Relaxed structures: F-43m ZnTe(110) on Pm-3m LaAlO3(110)

3 cells of ZnTe(110) on 4 of LaAlO3(110), with [1-1-2] along [001]; the film is strained by +1.3% and +1.3% in the plane and −0.7% along its normal. The learned potential PET-MAD placed the film on the substrate, for up to three pairs of terminations. DFT then relaxed up to 6 Å on each side of the interface, with the rest of the substrate held and the rest of the film rigid, and the same atoms of each slab alone.

The strained slab of F-43m ZnTe(110) alone (27 Te and 27 Zn atoms), relaxed in r2SCAN+rVV10:
54
Lattice="7.5497 0 0 0 10.6769 0 0 0 30.72" pbc="T T F"
Te 2.257 2.453 6.668
Te 4.774 6.013 6.668
Te 7.288 9.571 6.668
Zn 4.496 3.539 7.384
Zn 7.012 7.098 7.383
Zn 1.977 10.656 7.383
Zn 1.112 3.258 8.897
Zn 3.629 6.817 8.896
Zn 6.145 10.376 8.897
Te 6.158 2.359 8.985
Te 1.127 5.917 8.984
Te 3.641 9.477 8.984
Te 2.364 2.369 11.08
Zn 4.868 3.269 11.116
Te 4.882 5.928 11.08
Zn 7.386 6.827 11.115
Te 7.399 9.486 11.08
Zn 2.352 10.386 11.115
Te 6.153 2.359 13.224
Zn 1.104 3.26 13.225
Te 1.12 5.918 13.224
Zn 3.621 6.818 13.225
Te 3.636 9.477 13.224
Zn 6.137 10.377 13.225
Te 2.378 2.359 15.359
Zn 4.879 3.26 15.36
Te 4.894 5.918 15.359
Zn 7.395 6.818 15.36
Te 7.411 9.477 15.359
Zn 2.362 10.377 15.36
Te 6.153 2.359 17.495
Zn 1.104 3.26 17.496
Te 1.12 5.918 17.495
Zn 3.621 6.818 17.496
Te 3.636 9.477 17.495
Zn 6.137 10.377 17.496
Te 2.368 2.368 19.64
Zn 4.871 3.267 19.604
Te 4.884 5.926 19.64
Zn 7.387 6.826 19.604
Te 7.401 9.485 19.64
Zn 2.354 10.385 19.604
Te 6.16 2.358 21.737
Te 1.127 5.917 21.737
Te 3.643 9.476 21.737
Zn 1.113 3.257 21.824
Zn 3.63 6.816 21.824
Zn 6.146 10.375 21.824
Zn 4.497 3.537 23.336
Zn 7.014 7.096 23.336
Zn 1.981 10.655 23.336
Te 2.257 2.454 24.052
Te 4.774 6.013 24.052
Te 7.29 9.572 24.052
